Relaxed point defects in CaVO3 (Pnma)

Each is one defect in a periodic cell, named by the atoms that it adds and removes. Nearby atoms may have rearranged, and its site needn't be the most stable one. Unless it was free, the lattice is the bulk crystal's, which may come from another functional.

One O vacancy (Ca16O47V16, net moment 18 μB), relaxed in r2SCAN:
79
Lattice="0 0 -10.6029 5.3513 7.5083 5.3015 5.3513 -7.5083 -5.3015" pbc="T T T"
Ca 5.527 -5.732 -13.397
O 3.862 -3.467 -11.717
O 5.377 -5.508 -11.097
Ca 2.437 -1.907 -10.685
Ca 7.963 -1.755 -10.566
V 5.274 -3.797 -10.437
O 5.565 -1.985 -10.38
O 6.888 -4.051 -9.499
O 6.879 0.246 -9.514
O 1.545 0.205 -9.449
O 9.542 0.195 -9.149
O 4.233 0.295 -9.085
O 4.257 -4.091 -9.031
O 2.832 -1.923 -8.382
O 8.062 -1.865 -8.271
V 2.702 -0.032 -7.972
V 8.035 -0.001 -7.951
Ca 5.64 1.82 -8
Ca 5.583 -5.68 -7.92
Ca 5.201 -1.859 -7.93
O 7.993 1.861 -7.638
O 2.521 1.95 -7.581
O 6.468 3.998 -6.886
O 6.509 -3.52 -6.847
O 1.135 -0.285 -6.814
O 6.479 -0.223 -6.823
O 3.797 -0.258 -6.465
O 9.183 -0.246 -6.457
O 3.79 -3.492 -6.397
O 3.605 4.009 -6.421
O 5.239 1.914 -5.669
O 5.332 -5.597 -5.583
Ca 7.839 -1.847 -5.364
V 5.344 -3.732 -5.292
Ca 2.485 -1.874 -5.315
V 0.031 -0.013 -5.324
V 5.345 0.004 -5.319
Ca 2.845 1.876 -5.285
Ca 8.233 1.859 -5.309
V 5.342 3.731 -5.3
O 5.437 -1.896 -4.971
O 5.351 5.588 -5.018
O 1.548 0.264 -4.173
O 6.916 0.263 -4.188
O 6.916 3.487 -4.239
O 6.897 -3.985 -4.052
O 9.594 0.31 -3.863
O 4.239 0.228 -3.799
O 4.242 -3.983 -3.719
O 4.19 3.512 -3.743
O 2.735 -1.857 -2.985
O 8.104 -1.942 -3.002
V 2.687 -3.754 -2.659
Ca 5.097 -1.821 -2.651
V 2.688 0.006 -2.667
V 8.026 0.013 -2.682
Ca 5.556 1.872 -2.726
V 2.684 3.743 -2.631
V 7.991 3.77 -2.632
Ca 5.114 5.645 -2.642
O 2.643 1.845 -2.293
O 7.936 1.907 -2.297
O 6.509 -0.305 -1.574
O 6.461 4.067 -1.599
O 1.159 -0.237 -1.499
O 9.202 -0.201 -1.222
O 3.852 -0.284 -1.109
O 3.793 4.01 -1.082
O 5.298 1.895 -0.398
V 5.411 3.747 -0.072
V 0.011 -0.008 -0.021
V 5.38 0.002 -0.05
Ca 2.879 1.821 0.007
Ca 8.248 1.893 0.021
O 5.428 5.606 0.377
O 6.935 3.492 1.078
O 4.289 3.432 1.564
V 2.889 3.699 2.512
Ca 5.216 5.692 2.676
